Relaxed structures: R32 Ni3Se2(10-11) on P4/nmm LaOCl(001)

1 cell of Ni3Se2(10-11) on 1 of LaOCl(001), with [01-1-1] along [100]; the film is strained by −1.6% and −2.7% in the plane and +2.2% along its normal. The learned potential PET-MAD placed the film on the substrate, for up to three pairs of terminations. DFT then relaxed up to 6 Å on each side of the interface, with the rest of the substrate held and the rest of the film rigid, and the same atoms of each slab alone.

The interface (6 Cl, 6 La, 9 Ni, 6 O and 6 Se atoms), relaxed in r2SCAN+rVV10:
33
Lattice="4.0991 0 0 0 4.0991 0 0 0 46.08" pbc="T T F"
Cl 2.048 0.003 7.05
La 0.003 2.049 8.463
O 0.005 0.001 9.678
O 2.054 2.05 9.675
La 2.052 0.002 10.885
Cl 0 2.05 12.238
Cl 2.05 0 14.04
La 0 2.05 15.371
O 0 0 16.584
O 2.05 2.05 16.584
La 2.05 0 17.796
Cl 0 2.05 19.127
Cl 2.05 0 20.93
La 0.011 2.049 22.261
O 0.013 0 23.478
O 2.06 2.05 23.48
La 2.068 4.098 24.691
Cl 0.028 2.058 26.02
Se 2.142 0.068 28.12
Ni 3.237 2.113 28.245
Ni 0.124 0.051 29.252
Ni 2.183 3.17 30.299
Se 0.142 2.072 30.382
Se 2.068 0.129 32.4
Ni 3.153 2.176 32.454
Ni 0.044 0.112 33.513
Se 0.068 2.126 34.625
Ni 2.106 3.214 34.576
Se 1.981 0.195 36.658
Ni 3.143 2.212 36.702
Ni 4.036 0.168 37.813
Ni 1.938 3.133 38.663
Se 3.993 2.192 39.016

The strained slab of R32 Ni3Se2(10-11) alone (9 Ni and 6 Se atoms), relaxed in r2SCAN+rVV10:
15
Lattice="4.0991 0 0 0 4.0991 0 0 0 25.6" pbc="T T F"
Se 2.166 4.045 7.321
Ni 3.136 1.996 7.632
Ni 0.14 4.089 8.502
Ni 2.192 3.172 9.591
Se 0.172 2.032 9.658
Se 2.104 0.119 11.687
Ni 3.19 2.166 11.738
Ni 0.082 0.1 12.802
Se 0.106 2.115 13.913
Ni 2.144 3.203 13.864
Se 2.019 0.183 15.947
Ni 3.181 2.201 15.991
Ni 4.074 0.156 17.102
Ni 1.976 3.121 17.951
Se 4.031 2.18 18.305
